Relaxed structures: Fm-3m Ni(111) on Pm-3m FeNi3(111)

4 cells of Ni(111) on 1 of FeNi3(111), with [1-10] along [10-1]; the film is strained by +1.0% and +1.0% in the plane and −1.1% along its normal. The learned potential PET-MAD placed the film on the substrate, for up to three pairs of terminations. DFT then relaxed up to 6 Å on each side of the interface, with the rest of the substrate held and the rest of the film rigid, and the same atoms of each slab alone.

The interface (Fe6Ni42), relaxed in r2SCAN+rVV10:
48
Lattice="4.9563 0 0 -2.4781 4.2923 0 0 0 35.84" pbc="T T F"
Ni 0 1.431 6.934
Fe 2.478 1.431 6.934
Ni -1.239 3.577 6.934
Ni 1.239 3.577 6.934
Ni 1.239 0.715 8.957
Ni 3.717 0.715 8.957
Fe 0 2.861 8.957
Ni 2.478 2.861 8.957
Fe 0 0 10.981
Ni 2.478 0 10.981
Ni -1.239 2.146 10.981
Ni 1.239 2.146 10.981
Ni 0 1.432 12.995
Fe 2.478 1.431 12.994
Ni -1.238 3.576 12.995
Ni 1.238 3.576 12.995
Ni 1.238 0.717 15.003
Ni 3.715 0.717 15.004
Fe -0.002 2.863 15.027
Ni 2.476 2.862 15.003
Ni 2.474 0.003 17.016
Fe 4.953 0.002 17.018
Ni 1.237 2.148 17.017
Ni 3.713 2.148 17.016
Ni -0.002 1.433 19.011
Ni 2.477 1.432 19.032
Ni -1.238 3.577 19.011
Ni 1.236 3.578 19.011
Ni 1.239 0.715 21.002
Ni 3.717 0.716 21
Ni 0.001 2.861 21.029
Ni 2.478 2.862 21.002
Ni 0.001 0 22.98
Ni 2.479 0.001 22.996
Ni 1.241 2.145 22.997
Ni 3.717 2.145 22.996
Ni 0.008 1.426 24.985
Ni 2.486 1.426 24.985
Ni -1.231 3.572 24.985
Ni 1.247 3.572 24.985
Ni 1.247 0.711 26.965
Ni 3.725 0.711 26.965
Ni 0.008 2.857 26.965
Ni 2.486 2.857 26.965
Ni -1.231 2.142 28.945
Ni 1.247 2.142 28.945
Ni -2.47 4.288 28.945
Ni 0.008 4.288 28.945

The strained slab of Fm-3m Ni(111) alone (Ni24), relaxed in r2SCAN+rVV10:
24
Lattice="4.9563 0 0 -2.4781 4.2923 0 0 0 23.04" pbc="T T F"
Ni -0.009 1.436 6.57
Ni 2.47 1.436 6.57
Ni -1.248 3.582 6.57
Ni 1.23 3.582 6.57
Ni 1.23 0.721 8.534
Ni 3.708 0.721 8.534
Ni -0.009 2.867 8.534
Ni 2.469 2.867 8.534
Ni 2.475 0.002 10.516
Ni 4.953 0.002 10.516
Ni 1.236 2.148 10.516
Ni 3.714 2.148 10.516
Ni -0.002 1.432 12.51
Ni 2.476 1.432 12.51
Ni -1.241 3.578 12.51
Ni 1.237 3.578 12.51
Ni 1.237 0.717 14.49
Ni 3.715 0.717 14.49
Ni -0.002 2.863 14.49
Ni 2.476 2.863 14.49
Ni 2.476 0.001 16.471
Ni 4.954 0.001 16.471
Ni 1.237 2.147 16.471
Ni 3.715 2.147 16.471
